Relaxed surfaces of SbScS3 (Pnma)

Miller indices refer to the conventional cell with roughly a = 9.2 Å, b = 3.8 Å, c = 13.5 Å. A slab's termination, or an adsorbate's site, needn't be the most stable one. Unless it was free, the lattice is the bulk crystal's, which may come from another functional.

A (001) slab (12 S, 4 Sb and 4 Sc atoms), relaxed in r2SCAN:
20
Lattice="3.7637 0 0 0 9.4718 0 0 0 27.1247" pbc="T T F"
S 0.941 1.79 7.44
Sb 2.823 0.379 8.422
S 2.823 4.778 8.702
Sc 0.941 3.366 9.586
S 0.941 7.94 10.116
S 2.823 1.652 10.5
Sc 2.823 6.164 10.755
S 0.941 4.758 11.715
Sb 0.941 9.036 12.406
S 2.823 7.495 13.088
S 2.823 2.76 14.037
Sb 0.941 4.3 14.719
S 0.941 0.022 15.41
Sc 2.823 1.429 16.37
S 2.823 6.387 16.625
S 0.941 3.204 17.009
Sc 0.941 8.102 17.539
S 2.823 0.042 18.423
Sb 2.823 5.115 18.702
S 0.941 6.526 19.684
